Relaxed surfaces of InPbBi (P63mc)

Miller indices refer to the conventional cell with roughly a = 5.7 Å, c = 6.4 Å. A slab's termination, or an adsorbate's site, needn't be the most stable one. Unless it was free, the lattice is the bulk crystal's, which may come from another functional.

A (0001) slab (4 Bi, 4 In and 4 Pb atoms), relaxed in r2SCAN+rVV10 with the first 6 atoms held:
12
Lattice="5.7053 0 0 -2.8526 4.9409 0 0 0 24.6248" pbc="T T F"
In 2.853 1.647 10.418
Bi 0 3.294 10.472
Pb 0 0 11.018
In 0 3.294 13.607
Bi 2.853 1.647 13.661
Pb 0 0 14.206
Bi 2.853 1.647 7.266
In 0 3.294 7.344
Pb 0 0 7.859
In 2.853 1.647 16.684
Bi 0 3.294 16.709
Pb 0 0 17.585

A (10-10) slab (6 Bi, 6 In and 6 Pb atoms), relaxed in r2SCAN+rVV10 with the first 6 atoms held:
18
Lattice="5.7053 0 0 0 6.3767 0 0 0 27.6358" pbc="T T F"
Pb 2.853 0.608 12.171
Pb 2.853 3.797 12.171
In 0 0.009 13.818
Bi 0 3.251 13.818
Bi 2.853 0.063 15.465
In 2.853 3.197 15.465
Pb 0 0.035 7.425
Pb 0 3.231 7.391
In 2.853 0.393 8.667
Bi 2.853 3.541 8.945
In 0 3.001 10.542
Bi 0 6.29 10.573
Pb 0 1.264 16.999
Pb 0 4.452 17.181
Bi 2.853 3.337 18.592
In 2.853 0.13 18.786
Bi 0 6.338 19.965
In 0 3.105 20.239

A (10-11) slab (8 Bi, 8 In and 8 Pb atoms), relaxed in r2SCAN+rVV10 with the first 9 atoms held:
24
Lattice="5.7053 0 0 2.8526 8.0669 0 0 0 29.4318" pbc="T T F"
Pb 5.705 8.042 12.154
Bi 5.705 3.073 12.471
Bi 2.853 6.602 13.121
Pb 2.853 2.495 14.107
In 5.705 5.55 14.39
In 5.705 1.013 15.041
Pb 2.853 5.016 16.06
Bi 2.853 0.046 16.376
Bi 5.705 3.575 17.027
In 5.705 6.712 7.247
Bi 2.853 5.312 8.408
Pb 5.705 2.573 9.111
Bi 2.853 1.15 9.233
Pb 5.705 5.534 10.246
In 2.853 7.733 10.171
In 2.853 3.819 11.133
In 2.853 2.511 18.199
Pb 5.705 0.104 18.331
In 5.705 6.122 18.665
Bi 2.853 5.515 20.099
Pb 5.705 2.969 20.288
Bi 2.853 1.475 21.082
Pb 5.705 6.421 21.728
In 5.705 0.039 21.955
